Relaxed surfaces of HfC (P63/mmc)

Miller indices refer to the conventional cell with roughly a = 3.2 Å, c = 11.1 Å. A slab's termination, or an adsorbate's site, needn't be the most stable one. Unless it was free, the lattice is the bulk crystal's, which may come from another functional.

A (11-26) slab (36 C and 36 Hf atoms), relaxed in r2SCAN:
72
Lattice="5.6642 0 0 0 14.8447 0 0 0 26.0441" pbc="T T F"
Hf 0.678 6.122 7.939
Hf 2.14 13.572 7.862
C 2.996 11.66 8.173
C 5.523 4.23 8.253
Hf 4.737 2.08 8.633
C 4.84 7.438 8.646
Hf 3.905 9.571 8.569
C 3.602 0.009 8.693
C 0.397 14.629 8.714
Hf 4.739 12.532 9.094
Hf 3.763 5.092 9.185
C 2.937 3.071 9.448
C 5.606 10.492 9.391
Hf 1.981 1.083 9.794
C 1.848 6.298 9.756
Hf 0.887 8.436 9.819
C 0.916 13.76 9.805
Hf 1.896 11.45 10.147
Hf 0.983 4.019 10.227
C 2.832 9.427 10.475
C 0.01 2.051 10.603
Hf 4.753 14.804 10.945
Hf 3.76 7.376 10.951
C 3.78 12.652 11.115
C 4.683 5.213 11.185
Hf 4.728 10.435 11.519
Hf 3.797 2.993 11.559
C 2.844 0.931 11.838
C 5.66 8.354 11.793
Hf 1.915 13.695 12.131
Hf 0.928 6.253 12.153
C 0.941 11.549 12.348
C 1.877 4.131 12.414
Hf 0.931 1.897 12.702
Hf 1.909 9.327 12.677
C 2.832 7.28 13.022
C 0 14.703 13.022
Hf 4.734 12.664 13.342
Hf 3.756 5.233 13.367
C 3.787 10.429 13.63
C 4.723 3.011 13.696
Hf 3.749 0.865 13.913
Hf 4.736 8.308 13.892
C 2.82 13.629 14.206
C 0.004 6.206 14.251
Hf 0.936 4.125 14.525
Hf 1.868 11.567 14.485
C 1.884 1.908 14.929
C 0.981 9.348 14.859
Hf 1.904 7.184 15.093
Hf 0.911 14.601 15.1
C 5.654 12.51 15.441
C 2.833 5.133 15.569
Hf 4.681 10.541 15.817
Hf 3.768 3.11 15.897
C 4.748 0.8 16.239
Hf 4.777 6.124 16.225
C 3.816 8.262 16.288
Hf 3.684 13.478 16.25
C 2.727 11.49 16.597
C 0.059 4.068 16.653
Hf 1.901 9.468 16.859
Hf 0.925 2.028 16.95
C 5.267 14.776 17.33
C 0.825 7.122 17.398
Hf 0.927 12.48 17.411
C 2.062 14.552 17.351
Hf 1.759 4.99 17.475
C 0.141 10.33 17.791
C 2.669 2.901 17.871
Hf 4.986 8.438 18.105
Hf 3.524 0.988 18.182

A (10-10) slab (16 C and 16 Hf atoms), relaxed in r2SCAN:
32
Lattice="3.2702 0 0 0 11.1406 0 0 0 27.2725" pbc="T T F"
C 1.635 8.355 7.882
Hf 0 6.927 8.514
Hf 0 9.784 8.514
C 1.635 5.609 9.441
C 1.635 11.102 9.441
Hf 0 1.242 10.381
Hf 0 4.328 10.381
C 0 8.355 10.387
C 1.635 2.785 10.969
Hf 1.635 6.915 11.268
Hf 1.635 9.796 11.268
C 0 0.003 12.23
C 0 5.568 12.23
Hf 1.635 1.321 13.202
Hf 1.635 4.25 13.202
C 1.635 8.355 13.276
C 0 2.785 13.997
Hf 0 6.891 14.071
Hf 0 9.82 14.071
C 1.635 5.573 15.042
C 1.635 11.138 15.042
Hf 0 1.345 16.004
Hf 0 4.226 16.004
C 0 8.355 16.303
C 1.635 2.785 16.886
Hf 1.635 6.813 16.892
Hf 1.635 9.898 16.892
C 0 0.039 17.832
C 0 5.531 17.832
Hf 1.635 1.356 18.758
Hf 1.635 4.214 18.758
C 0 2.785 19.39

A (11-28) slab (40 C and 40 Hf atoms), relaxed in r2SCAN:
80
Lattice="5.6642 0 0 0 17.1821 0 0 0 24.6319" pbc="T T F"
Hf 2.078 0.987 7.672
C 1.137 3.237 7.708
Hf 1.823 5.318 7.697
C 2.745 7.501 7.654
Hf 3.586 9.578 7.672
C 4.527 11.828 7.708
Hf 3.842 13.909 7.697
C 2.919 16.092 7.654
C 3.76 1.769 8.722
Hf 4.879 3.812 8.661
C 0.103 6.053 8.653
Hf 0.99 8.202 8.693
C 1.904 10.36 8.722
Hf 0.786 12.404 8.661
C 5.561 14.644 8.653
Hf 4.674 16.793 8.693
Hf 3.847 6.919 9.461
Hf 1.817 15.51 9.461
C 0.986 0.572 9.583
C 2.9 4.887 9.597
C 4.678 9.163 9.583
C 2.764 13.478 9.597
Hf 1.944 2.823 9.762
Hf 3.72 11.414 9.762
C 0.008 3.61 10.722
Hf 0.968 5.736 10.732
C 1.867 7.915 10.728
C 5.657 12.201 10.722
Hf 4.696 14.327 10.732
C 3.798 16.506 10.728
Hf 4.728 1.513 10.824
Hf 0.936 10.104 10.824
Hf 3.791 4.484 11.711
Hf 1.873 13.075 11.711
Hf 1.882 0.219 11.773
C 2.836 2.381 11.808
C 4.747 6.652 11.781
Hf 3.782 8.81 11.773
C 2.829 10.972 11.808
C 0.917 15.243 11.781
C 5.661 1.108 12.824
C 0.004 9.699 12.824
Hf 0.95 3.27 12.859
C 1.915 5.428 12.851
Hf 0.959 7.596 12.921
Hf 4.714 11.861 12.859
C 3.749 14.019 12.851
Hf 4.705 16.187 12.921
Hf 3.768 1.976 13.808
Hf 1.896 10.567 13.808
C 4.699 4.165 13.904
Hf 3.8 6.344 13.9
C 2.84 8.47 13.91
C 0.965 12.756 13.904
Hf 1.864 14.935 13.9
C 2.825 17.061 13.91
Hf 0.888 0.666 14.87
Hf 4.776 9.257 14.87
C 1.846 2.917 15.049
C 0.068 7.193 15.035
C 3.818 11.508 15.049
C 5.596 15.784 15.035
Hf 1.015 5.161 15.171
Hf 4.649 13.752 15.171
C 4.736 1.72 15.91
Hf 3.822 3.878 15.939
C 0.928 10.311 15.91
Hf 1.842 12.469 15.939
C 2.936 6.027 15.979
Hf 2.047 8.268 15.971
C 2.729 14.618 15.979
Hf 3.618 16.859 15.971
C 1.695 0.252 16.924
Hf 4.655 6.762 16.935
C 3.969 8.843 16.924
Hf 1.009 15.353 16.935
Hf 0.754 2.502 16.96
C 5.577 4.579 16.978
Hf 4.91 11.093 16.96
C 0.087 13.17 16.978

A (11-26) slab (36 C and 36 Hf atoms), relaxed in r2SCAN with the first 28 atoms held:
72
Lattice="5.6642 0 0 0 14.8447 0 0 0 25.7765" pbc="T T F"
Hf 3.776 5.199 10.914
Hf 4.72 12.621 10.914
C 4.72 3.029 11.181
C 3.776 10.451 11.181
Hf 3.776 0.859 11.449
Hf 4.72 8.281 11.449
C 0 6.2 11.795
C 2.832 13.622 11.795
Hf 0.944 4.118 12.141
Hf 1.888 11.541 12.141
C 1.888 1.948 12.409
C 0.944 9.37 12.409
Hf 1.888 7.2 12.676
Hf 0.944 14.623 12.676
C 2.832 5.119 13.022
C 0 12.541 13.022
Hf 3.776 3.038 13.368
Hf 4.72 10.46 13.368
C 4.72 0.867 13.636
C 3.776 8.29 13.636
Hf 4.72 6.12 13.903
Hf 3.776 13.542 13.903
C 0 4.038 14.249
C 2.832 11.461 14.249
Hf 0.944 1.957 14.595
Hf 1.888 9.379 14.595
C 0.944 7.209 14.863
C 1.888 14.631 14.863
Hf 0.71 3.95 7.856
Hf 2.122 11.373 7.856
C 5.536 2.036 8.181
C 2.96 9.458 8.181
Hf 3.766 7.309 8.591
Hf 4.73 14.732 8.591
C 2.454 4.992 8.716
C 4.91 5.235 8.675
C 0.378 12.414 8.716
C 3.586 12.657 8.675
Hf 3.78 2.904 9.075
Hf 4.716 10.327 9.075
C 2.923 0.903 9.375
C 5.573 8.325 9.375
C 1.927 4.15 9.822
Hf 0.878 6.326 9.769
C 0.905 11.573 9.822
Hf 1.955 13.748 9.769
Hf 0.964 1.872 10.172
Hf 1.868 9.294 10.172
C 2.833 7.303 10.558
C 5.663 14.725 10.558
Hf 1.907 5.01 15.077
Hf 0.925 12.432 15.077
C 2.834 2.96 15.577
C 5.662 10.382 15.577
Hf 3.777 0.943 15.858
Hf 4.719 8.365 15.858
Hf 4.785 3.95 16.234
Hf 3.711 11.372 16.234
C 3.826 6.076 16.297
C 4.671 13.499 16.297
C 0.066 1.884 16.662
C 2.767 9.306 16.662
Hf 1.916 7.236 16.88
Hf 0.916 14.658 16.88
C 0.843 4.952 17.4
C 1.989 12.374 17.4
Hf 1.765 2.794 17.49
Hf 1.067 10.216 17.49
C 2.663 0.693 17.831
C 0.169 8.115 17.831
Hf 4.99 6.236 18.128
Hf 3.507 13.658 18.128

A (11-25) slab (32 C and 32 Hf atoms), relaxed in r2SCAN with the first 24 atoms held:
64
Lattice="5.6642 0 0 2.8321 13.8186 0 0 0 25.4162" pbc="T T F"
C 5.664 4.491 10.796
Hf 4.72 12.959 10.925
C 4.72 7.704 11.125
Hf 4.72 2.448 11.325
C 5.664 10.916 11.455
Hf 3.776 5.566 11.584
C 3.776 0.311 11.784
Hf 6.608 8.874 11.984
C 2.832 3.523 12.114
Hf 7.552 11.991 12.244
C 1.888 6.736 12.443
Hf 1.888 1.481 12.643
C 2.832 9.949 12.773
Hf 0.944 4.598 12.903
C 3.776 13.162 13.103
Hf 3.776 7.907 13.302
C 5.664 2.556 13.432
Hf 4.72 11.024 13.562
C 4.72 5.769 13.762
Hf 4.72 0.514 13.961
C 5.664 8.982 14.091
Hf 3.776 3.631 14.221
C 6.608 12.194 14.421
Hf 6.608 6.939 14.621
C 3.055 13.491 7.517
Hf 6.408 8.352 7.795
Hf 3.884 11.677 8.131
Hf 1.721 0.87 8.181
C 5.57 6.524 8.276
C 4.864 9.614 8.428
Hf 4.766 4.464 8.807
C 5.57 12.81 8.836
C 5.588 2.22 9.101
C 4.022 2.314 9.112
Hf 3.8 7.479 9.109
Hf 7.511 13.817 9.335
C 2.935 5.433 9.514
Hf 6.548 10.812 9.477
C 1.873 8.685 9.628
Hf 2.013 3.405 10.03
C 2.815 11.827 10.075
C 0.8 1.373 10.166
Hf 6.657 6.447 10.254
Hf 3.755 9.851 10.733
C 2.818 1.552 14.717
Hf 7.55 10.049 14.82
C 1.937 4.768 15.187
Hf 4.688 13.443 15.294
Hf 0.861 2.609 15.456
C 2.798 8.016 15.523
C 3.782 11.216 15.946
C 5.557 0.647 16.017
Hf 3.816 5.997 15.995
Hf 4.729 9.064 16.072
C 2.487 3.975 16.341
Hf 7.549 12.465 16.433
C 4.952 3.835 16.465
Hf 3.759 1.733 16.7
C 5.683 7.082 16.742
C 6.474 10.179 17.108
Hf 6.52 5.111 17.187
C 5.778 13.403 17.276
Hf 1.711 8.258 17.406
Hf 4.956 11.541 17.734

A (10-14) slab (48 C and 48 Hf atoms), relaxed in r2SCAN with the first 34 atoms held:
96
Lattice="6.5405 0 0 0 15.8886 0 0 0 26.9148" pbc="T T F"
C 0 12.457 11.472
C 3.27 12.457 11.472
Hf 0 10.093 11.76
Hf 3.27 10.093 11.76
Hf 1.635 14.148 11.845
Hf 4.905 14.148 11.845
C 0 7.812 12.134
C 3.27 7.812 12.134
C 0 15.756 12.134
C 3.27 15.756 12.134
Hf 1.635 1.475 12.422
Hf 4.905 1.475 12.422
Hf 0 5.53 12.507
Hf 3.27 5.53 12.507
C 0 3.166 12.795
C 3.27 3.166 12.795
C 1.635 10.437 13.457
C 4.905 10.437 13.457
Hf 1.635 8.073 13.746
Hf 4.905 8.073 13.746
Hf 0 12.129 13.831
Hf 3.27 12.129 13.831
C 1.635 5.792 14.119
C 4.905 5.792 14.119
C 1.635 13.737 14.119
C 4.905 13.737 14.119
Hf 0 15.345 14.408
Hf 3.27 15.345 14.408
Hf 1.635 3.511 14.493
Hf 4.905 3.511 14.493
C 1.635 1.147 14.781
C 4.905 1.147 14.781
C 0 8.418 15.443
C 3.27 8.418 15.443
C 0 0.797 7.668
Hf 1.554 2.346 7.943
Hf 4.986 2.346 7.943
Hf 3.27 13.883 7.972
Hf 0 14.208 7.968
C 0 3.917 8.192
C 3.27 3.937 8.165
C 0 11.982 8.207
C 3.27 11.846 8.31
Hf 1.641 5.555 8.507
Hf 4.9 5.555 8.507
Hf 0 9.529 8.644
Hf 3.27 9.534 8.66
C 0 7.266 8.821
C 3.27 7.255 8.836
C 1.672 14.484 9.367
C 4.869 14.484 9.367
Hf 1.597 12.062 9.744
Hf 4.944 12.062 9.744
Hf 3.27 0.263 9.933
Hf 0 0.371 9.893
C 1.643 1.906 10.121
C 4.897 1.906 10.121
C 1.627 9.811 10.064
C 4.913 9.811 10.064
Hf 3.27 3.49 10.415
Hf 0 3.522 10.478
Hf 1.635 7.535 10.552
Hf 4.905 7.535 10.552
C 1.634 5.214 10.743
C 4.906 5.214 10.743
Hf 0 6.07 15.591
Hf 3.27 6.018 15.76
Hf 1.636 10.165 15.774
Hf 4.904 10.165 15.774
C 0 3.72 16.086
C 0 11.712 16.087
C 3.27 11.714 16.085
C 3.27 3.798 16.221
Hf 1.636 13.29 16.329
Hf 4.904 13.29 16.329
Hf 0 1.468 16.506
Hf 3.27 1.503 16.545
C 0 15.045 16.828
C 3.27 15.053 16.829
Hf 1.533 3.918 17.648
Hf 5.008 3.918 17.648
C 1.334 6.277 17.581
C 5.206 6.277 17.581
Hf 0 8.256 17.675
Hf 3.27 8.282 17.711
C 1.626 1.689 18
C 4.915 1.689 18
C 0 5.77 17.959
C 1.657 9.697 18.038
C 4.883 9.697 18.038
Hf 0 11.483 18.329
Hf 3.27 11.478 18.328
Hf 1.637 15.29 18.289
Hf 4.903 15.29 18.289
C 1.634 12.959 18.516
C 4.906 12.959 18.516

A (10-14) slab (24 C and 24 Hf atoms), relaxed in r2SCAN with the first 19 atoms held:
48
Lattice="3.2702 0 0 0 15.8886 0 0 0 26.6261" pbc="T T F"
C 1.635 14.476 11.183
Hf 1.635 12.112 11.472
Hf 0 0.278 11.556
C 1.635 1.886 11.845
C 1.635 9.831 11.845
Hf 0 3.494 12.134
Hf 1.635 7.55 12.218
C 1.635 5.186 12.507
C 0 12.457 13.169
Hf 0 10.093 13.457
Hf 1.635 14.148 13.542
C 0 7.812 13.831
C 0 15.756 13.831
Hf 1.635 1.475 14.119
Hf 0 5.53 14.204
C 0 3.166 14.493
C 1.635 10.437 15.154
Hf 1.635 8.073 15.443
Hf 0 12.129 15.528
Hf 1.635 0.056 7.669
Hf 0.003 4.48 7.687
C 1.638 5.937 7.875
C 1.636 13.878 7.987
Hf 0.005 7.631 8.246
Hf 1.636 11.542 8.367
C 1.638 9.263 8.545
C 0 0.671 9.002
Hf 0.001 14.046 9.484
Hf 1.637 2.3 9.625
C 0.002 3.927 9.792
C 0.001 11.822 9.782
Hf 1.636 5.506 10.191
Hf 3.269 9.565 10.29
C 0.003 7.241 10.46
C 1.693 5.747 15.818
C 1.63 13.721 15.812
Hf 3.261 15.293 16.025
Hf 1.719 3.504 16.215
C 1.68 1.169 16.52
Hf 0.147 5.869 17.42
Hf 1.593 10.369 17.494
C 2.646 8.364 17.579
C 0.067 3.691 17.713
C 3.186 11.743 17.81
C 1.786 7.439 17.919
Hf 0.084 1.409 17.983
Hf 1.625 13.559 18.062
C 3.248 15.007 18.24

A (10-12) slab (20 C and 20 Hf atoms), relaxed in r2SCAN:
40
Lattice="3.2702 0 0 0 12.4979 0 0 0 27.9898" pbc="T T F"
Hf 0 7.498 7.662
C 0 5.638 8.574
C 1.635 8.392 8.738
Hf 1.635 3.952 8.773
C 0 2.399 8.983
Hf 1.635 0.68 9.266
C 0 11.718 9.543
Hf 1.635 6.515 10.144
Hf 0 9.515 10.115
C 1.635 4.419 11.002
Hf 0 2.689 11.241
C 0 7.356 11.445
C 1.635 1.106 11.482
Hf 0 11.933 11.723
C 1.635 10.222 11.812
Hf 0 5.263 12.635
Hf 1.635 8.189 12.797
C 0 3.167 13.564
Hf 1.635 1.443 13.726
C 1.635 6.08 13.995
C 0 12.329 13.995
Hf 1.635 10.718 14.264
C 0 8.994 14.425
Hf 1.635 3.971 15.192
Hf 0 6.897 15.355
C 1.635 1.938 16.178
Hf 0 0.227 16.267
C 0 4.804 16.544
C 1.635 11.054 16.508
Hf 0 9.471 16.749
C 1.635 7.741 16.988
Hf 1.635 5.645 17.846
Hf 0 2.645 17.874
C 0 0.442 18.447
Hf 1.635 11.48 18.724
C 0 9.761 19.007
Hf 1.635 8.208 19.217
C 1.635 3.768 19.252
C 0 6.523 19.416
Hf 0 4.662 20.328

A (11-24) slab (32 C and 32 Hf atoms), relaxed in r2SCAN:
64
Lattice="5.6642 0 0 0 12.9187 0 0 0 26.3406" pbc="T T F"
Hf 4.035 8.167 7.634
Hf 0.732 4.937 7.681
C 4.866 6.318 8.177
C 0.001 9.313 8.18
C 5.555 3.168 8.364
Hf 1.823 10.619 8.874
Hf 3.793 4.208 9.106
Hf 0.96 7.565 9.09
Hf 4.743 1.139 9.159
C 1.888 5.466 9.429
C 2.863 8.716 9.457
C 3.54 12.026 9.571
C 0.311 11.969 9.735
C 2.947 2.29 9.76
Hf 4.66 9.957 10.114
Hf 1.001 3.365 10.34
Hf 1.999 0.398 10.462
Hf 3.784 6.773 10.462
C 0.868 11.197 10.866
C 0.001 7.907 11.024
C 0.009 1.539 11.112
C 4.7 4.731 11.058
Hf 1.877 9.088 11.694
Hf 3.798 2.631 11.83
Hf 0.92 5.92 11.848
Hf 4.728 12.434 11.807
C 2.829 7.129 12.445
C 3.753 10.353 12.364
C 2.844 0.665 12.499
C 1.875 3.894 12.522
Hf 0.929 1.804 13.139
Hf 4.731 8.284 13.071
Hf 1.903 11.616 13.202
Hf 3.765 5.136 13.27
C 0.957 9.526 13.818
C 5.653 12.755 13.842
C 0.003 6.291 13.896
C 4.743 3.067 13.976
Hf 3.768 0.986 14.533
Hf 1.912 7.499 14.493
Hf 4.698 10.789 14.511
Hf 0.955 4.332 14.646
C 2.823 11.881 15.229
C 2.831 5.513 15.317
C 3.797 8.689 15.282
C 1.964 2.223 15.474
Hf 0.833 0.103 15.879
Hf 4.712 6.647 15.878
Hf 1.831 10.055 16
Hf 3.837 3.463 16.227
C 2.521 1.451 16.605
C 5.549 11.13 16.581
C 4.957 1.394 16.77
C 5.634 4.704 16.884
C 0.945 7.953 16.912
Hf 4.703 9.212 17.235
Hf 3.753 12.28 17.182
Hf 1.872 5.855 17.25
Hf 1.009 2.801 17.467
C 2.941 10.251 17.977
C 2.831 4.107 18.16
C 3.63 7.101 18.164
Hf 4.461 5.253 18.706
Hf 2.1 8.483 18.66

A (10-11) slab (16 C and 16 Hf atoms), relaxed in r2SCAN with the first 13 atoms held:
32
Lattice="3.2702 0 0 1.6351 11.495 0 0 0 26.9939" pbc="T T F"
C 3.27 9.402 11.488
C 1.635 6.47 11.717
Hf 3.27 4.83 12.274
Hf 1.635 10.461 12.732
C 1.635 3.305 12.861
Hf 3.27 7.644 12.99
Hf 3.27 1.78 13.447
C 1.635 0.141 14.004
C 1.635 8.704 14.233
C 3.27 5.772 14.462
Hf 1.635 4.132 15.019
Hf 3.27 9.764 15.476
C 3.27 2.608 15.605
Hf 3.27 8.771 7.742
C 1.635 9.854 8.637
C 3.27 7.137 9.032
Hf 1.635 5.543 9.579
Hf 3.27 11.021 9.976
C 3.27 4.059 10.121
Hf 1.635 8.274 10.365
Hf 1.635 2.562 10.738
C 3.27 0.863 10.839
Hf 1.635 6.914 15.954
Hf 1.635 1.106 16.203
C 1.635 10.989 16.716
C 1.635 4.858 17.049
C 3.27 8.108 16.991
Hf 3.27 3.55 17.668
Hf 1.635 9.209 18.186
C 1.635 1.968 18.311
Hf 3.27 0.513 18.878
C 3.27 10.445 19.135

A (10-13) slab (40 C and 40 Hf atoms), relaxed in r2SCAN with the first 32 atoms held:
80
Lattice="6.5405 0 0 1.6351 14.0108 0 0 0 26.2597" pbc="T T F"
C 3.27 8.858 11.066
C 6.54 8.858 11.066
Hf 3.27 6.653 11.758
Hf 6.54 6.653 11.758
C 1.635 11.646 12.004
C 4.905 11.646 12.004
Hf 3.27 13.372 12.134
Hf 6.54 13.372 12.134
C 3.27 0.994 12.192
C 6.54 0.994 12.192
Hf 1.635 2.627 12.249
Hf 4.905 2.627 12.249
C 3.27 4.354 12.379
C 6.54 4.354 12.379
Hf 1.635 9.346 12.625
Hf 4.905 9.346 12.625
C 1.635 7.141 13.318
C 4.905 7.141 13.318
Hf 1.635 4.936 14.01
Hf 4.905 4.936 14.01
C 3.27 9.928 14.256
C 6.54 9.928 14.256
Hf 1.635 11.655 14.386
Hf 4.905 11.655 14.386
C 3.27 13.288 14.444
C 6.54 13.288 14.444
Hf 3.27 0.91 14.501
Hf 6.54 0.91 14.501
C 1.635 2.636 14.631
C 4.905 2.636 14.631
Hf 3.27 7.629 14.877
Hf 6.54 7.629 14.877
C 6.542 1.191 7.634
Hf 1.554 2.751 7.72
Hf 4.988 2.751 7.72
C 3.272 4.279 7.707
C 6.541 4.29 7.739
Hf 1.635 5.959 7.882
Hf 4.905 5.961 7.88
C 3.271 7.463 8.177
C 6.541 7.453 8.176
Hf 1.634 12.885 8.319
Hf 4.904 12.639 8.366
C 1.636 10.791 8.875
C 4.905 10.717 8.977
Hf 1.637 8.489 9.373
Hf 4.903 8.463 9.412
C 3.302 13.371 9.685
C 6.507 13.372 9.683
Hf 6.541 1.137 9.947
C 1.639 2.695 9.946
C 4.902 2.696 9.946
Hf 3.271 1.071 10.006
Hf 3.272 4.289 10.02
Hf 6.541 4.321 10.068
C 1.637 6.005 10.146
C 4.903 6.004 10.15
Hf 3.239 11.017 10.38
Hf 6.57 11.015 10.38
C 3.27 5.39 15.576
C 6.541 5.474 15.677
Hf 3.27 3.274 16.213
Hf 6.541 3.325 16.242
Hf 3.27 10.038 16.538
Hf 6.539 10.016 16.56
C 1.922 8.148 16.741
C 4.623 8.15 16.737
C 1.61 11.543 16.686
C 4.931 11.54 16.688
Hf 6.541 13.143 16.681
Hf 3.269 13.152 16.68
Hf 1.737 5.852 17.081
Hf 4.806 5.852 17.079
C 3.273 7.654 17.219
C 3.269 0.804 17.261
C 6.542 0.791 17.268
C 1.643 3.689 17.681
C 4.899 3.689 17.679
Hf 1.636 1.747 18.376
Hf 4.906 1.747 18.371
